Relaxed crystal structures

AgIn3Sb2Te2 (P-4m2), relaxed in r2SCANh:
{"group": "P-4m2", "cell": {"a": 4.589, "c": 13.077}, "sites": [["Ag", "1a", 0, 0, 0], ["In", "1d", 0, 0, 0.5], ["In", "2f", 0.5, 0.5, 0.2495], ["Sb", "2g", 0, 0.5, 0.3745], ["Te", "2g", 0, 0.5, 0.8779]]}

CdInSbTe (I212121), relaxed in r2SCAN+rVV10:
{"group": "I2_12_12_1", "cell": {"a": 6.564, "b": 6.59, "c": 12.881}, "sites": [["Cd", "4c", 0, 0.25, 0.1285], ["In", "4c", 0, 0.25, 0.6359], ["Sb", "4a", 0.2429, 0, 0.25], ["Te", "4b", 0.25, 0.5077, 0]]}

CdInSbTe (Cc), relaxed in r2SCAN+rVV10:
{"group": "Cc", "cell": {"a": 9.236, "b": 9.229, "c": 7.983, "beta": 125.06}, "sites": [["Cd", "4a", 0, 0.1249, 0], ["In", "4a", 0.0143, 0.3872, 0.4987], ["Sb", "4a", 0.1334, 0.3693, 0.2488], ["Te", "4a", 0.1344, 0.1306, 0.7504]]}
